Relaxed crystal structures

La2SiO5 (P21/c), relaxed in PBE0:
{"group": "P2_1/c", "cell": {"a": 9.284, "b": 7.68, "c": 6.981, "beta": 109.15}, "sites": [["La", "4e", 0.009, 0.1263, 0.231], ["La", "4e", 0.3895, 0.1601, 0.0958], ["Si", "4e", 0.2996, 0.5715, 0.0424], ["O", "4e", 0.1104, 0.1267, 0.9519], ["O", "4e", 0.1221, 0.6301, 0.9957], ["O", "4e", 0.2884, 0.077, 0.3682], ["O", "4e", 0.3687, 0.0373, 0.755], ["O", "4e", 0.4117, 0.7318, 0.0496]]}

In2SiO5 (Pnnm), relaxed in PBE0:
{"group": "Pnnm", "cell": {"a": 8.504, "b": 8.601, "c": 6.256}, "sites": [["In", "4e", 0, 0, 0.2424], ["In", "4g", 0.1415, 0.3612, 0], ["Si", "4g", 0.2429, 0.7418, 0], ["O", "4g", 0.0935, 0.1323, 0], ["O", "4g", 0.1098, 0.6042, 0], ["O", "4g", 0.4093, 0.641, 0], ["O", "8h", 0.2247, 0.8498, 0.2147]]}

In2SiO5 (C2/c), relaxed in PBE0:
{"group": "C2/c", "cell": {"a": 13.781, "b": 6.558, "c": 10.3, "beta": 121.06}, "sites": [["In", "8f", 0.5467, 0.7567, 0.4888], ["In", "8f", 0.1438, 0.3884, 0.8445], ["Si", "8f", 0.3211, 0.5963, 0.1913], ["O", "8f", 0.4211, 0.5366, 0.3619], ["O", "8f", 0.3662, 0.787, 0.1349], ["O", "8f", 0.2069, 0.6585, 0.1914], ["O", "8f", 0.2987, 0.4126, 0.0738], ["O", "8f", 0.0099, 0.4148, 0.8875]]}

Ca4TiSn3Si4O20 (P-1), relaxed in PBE0:
{"group": "P-1", "cell": {"a": 6.683, "b": 7.93, "c": 7.906, "alpha": 67.75, "beta": 86.55, "gamma": 86.94}, "sites": [["Ca", "2i", 0.1063, 0.5563, 0.2201], ["Ca", "2i", 0.3696, 0.961, 0.2886], ["Ti", "1a", 0, 0, 0], ["Sn", "1h", 0.5, 0.5, 0.5], ["Sn", "2i", 0.2494, 0.7508, 0.7523], ["Si", "2i", 0.1252, 0.1934, 0.557], ["Si", "2i", 0.3737, 0.304, 0.944], ["O", "2i", 0.0278, 0.2345, 0.3603], ["O", "2i", 0.04, 0.8557, 0.2701], ["O", "2i", 0.1201, 0.803, 0.9578], ["O", "2i", 0.208, 0.4734, 0.9017], ["O", "2i", 0.2159, 0.3907, 0.5285], ["O", "2i", 0.2668, 0.1127, 0.9762], ["O", "2i", 0.2938, 0.0278, 0.5955], ["O", "2i", 0.377, 0.7109, 0.5402], ["O", "2i", 0.4541, 0.6523, 0.2226], ["O", "2i", 0.4735, 0.2632, 0.1392]]}

BaY2Si3O10 (P21/m), relaxed in PBE0:
{"group": "P2_1/m", "cell": {"a": 5.42, "b": 12.22, "c": 6.856, "beta": 106.39}, "sites": [["Ba", "2e", 0.237, 0.25, 0.487], ["Y", "4f", 0.1587, 0.5989, 0.1838], ["Si", "2e", 0.4192, 0.25, 0.0136], ["Si", "4f", 0.3039, 0.5611, 0.713], ["O", "2e", 0.1259, 0.25, 0.8686], ["O", "2e", 0.627, 0.25, 0.8851], ["O", "4f", 0.1048, 0.5492, 0.8525], ["O", "4f", 0.1607, 0.6215, 0.5026], ["O", "4f", 0.435, 0.0541, 0.6904], ["O", "4f", 0.4555, 0.1434, 0.1635]]}

Ca2ZrTiSi2O10 (P-1), relaxed in PBE0:
{"group": "P-1", "cell": {"a": 5.426, "b": 5.575, "c": 7.253, "alpha": 104.28, "beta": 102.98, "gamma": 106.09}, "sites": [["Ca", "2i", 0.3351, 0.6686, 0.7072], ["Zr", "1a", 0, 0, 0], ["Ti", "1b", 0, 0, 0.5], ["Si", "2i", 0.3242, 0.6859, 0.2565], ["O", "2i", 0.0861, 0.931, 0.7381], ["O", "2i", 0.0992, 0.6847, 0.3761], ["O", "2i", 0.2705, 0.3903, 0.1128], ["O", "2i", 0.3214, 0.8873, 0.1285], ["O", "2i", 0.3858, 0.2404, 0.572]]}

Sc2SiO5 (C2/c), relaxed in PBE0:
{"group": "C2/c", "cell": {"a": 13.632, "b": 6.422, "c": 9.998, "beta": 120.91}, "sites": [["Sc", "8f", 0.0462, 0.2453, 0.4901], ["Sc", "8f", 0.1413, 0.1149, 0.8454], ["Si", "8f", 0.181, 0.4024, 0.309], ["O", "8f", 0.0127, 0.0938, 0.8912], ["O", "8f", 0.0808, 0.4686, 0.1348], ["O", "8f", 0.1309, 0.2061, 0.3587], ["O", "8f", 0.2025, 0.156, 0.6889], ["O", "8f", 0.2027, 0.4142, 0.9319]]}
